Relaxed surfaces of AgInGeTe4 (I-4)

Miller indices refer to the conventional cell with roughly a = 6.2 Å, c = 12.2 Å. A slab's termination, or an adsorbate's site, needn't be the most stable one. Unless it was free, the lattice is the bulk crystal's, which may come from another functional.

A (001) slab (3 Ag, 3 Ge, 3 In and 12 Te atoms), relaxed in r2SCAN with the first 10 atoms held:
21
Lattice="6.4609 0 0 0 6.4609 0 0 0 30.5267" pbc="T T F"
Te 1.632 1.621 11.728
Te 4.829 4.84 11.728
Ge 3.23 0 13
Te 4.852 1.599 14.271
Te 1.609 4.862 14.271
Ag 0 0 15.899
In 3.23 3.23 15.899
Te 1.599 1.609 17.527
Te 4.862 4.852 17.527
Ge 0 3.23 18.799
Ge 1.367 2.592 8.102
Te 1.787 5.172 8.366
Te 5.248 2.088 8.607
In 6.392 0.001 10.05
Ag 3.077 3.364 10.114
Te 4.878 1.702 20.154
Te 1.577 4.762 20.155
In 0.001 0.005 21.759
Ag 3.233 3.237 21.832
Te 2.233 1.002 23.331
Te 4.221 5.477 23.328

A (001) slab (6 Ag, 6 Ge, 6 In and 24 Te atoms), relaxed in r2SCAN with the first 24 atoms held:
42
Lattice="6.4609 0 0 0 12.9217 0 0 0 31.7985" pbc="T T F"
Te 4.84 1.632 11.728
Te 1.621 4.829 11.728
Te 4.84 8.093 11.728
Te 1.621 11.29 11.728
Ge 0 3.23 13
Ge 0 9.691 13
Te 1.599 1.609 14.271
Te 4.862 4.852 14.271
Te 1.599 8.07 14.271
Te 4.862 11.313 14.271
Ag 0 0 15.899
In 3.23 3.23 15.899
Ag 0 6.461 15.899
In 3.23 9.691 15.899
Te 4.852 1.599 17.527
Te 1.609 4.862 17.527
Te 4.852 8.059 17.527
Te 1.609 11.323 17.527
Ge 3.23 0 18.799
Ge 3.23 6.461 18.799
Te 1.632 1.621 20.071
Te 4.829 4.84 20.071
Te 1.632 8.082 20.071
Te 4.829 11.3 20.071
Ge 2.578 11.564 8.082
Te 5.15 11.127 8.381
Te 4.245 5.495 8.48
Te 2.256 7.487 8.536
Te 2.082 1.214 8.608
In 0 0.06 10.06
Ag 3.363 3.358 10.095
In 0.012 6.469 10.073
Ag 3.302 9.784 10.086
In 0.015 0.086 21.728
Ag 3.254 3.22 21.727
In 0.051 6.362 21.738
Ag 3.366 9.559 21.694
Te 1.166 10.903 23.168
Te 5.451 2.266 23.303
Te 1.067 4.164 23.304
Te 4.718 7.766 23.429
Ge 5.071 10.349 23.696

A (103) slab (4 Ag, 4 Ge, 4 In and 16 Te atoms), relaxed in r2SCAN with the first 10 atoms held:
28
Lattice="6.4609 0 0 -3.2304 11.294 0 0 0 27.4002" pbc="T T F"
Ag 3.23 0.206 11.347
Te 1.621 2.414 11.923
Te 1.599 6.501 12.442
In 3.23 8.728 13.006
Te 1.609 10.964 13.565
Ge 0 1.695 13.835
Te 4.862 3.739 14.094
Ag 0 5.956 14.665
Te -1.609 8.164 15.241
Te 1.599 0.957 15.759
Te 1.316 3.59 7.31
Ge 3.919 3.244 7.462
Te 1.484 7.916 8.485
Ag 2.834 5.516 8.611
Te 4.438 1.091 8.975
In -0.004 2.859 9.677
Te 4.903 5.169 10.357
Ge 0.058 7.284 10.427
Te -1.591 9.29 10.798
In 3.26 3.153 16.321
Te 1.605 5.38 16.96
Ge 3.234 7.392 17.134
Te 1.868 9.629 17.198
Ag 0.011 0.652 18.013
In -0.382 9.393 18.728
Te 4.329 2.232 18.847
Te -1.814 7.123 19.303
Te 2.285 0.602 19.835
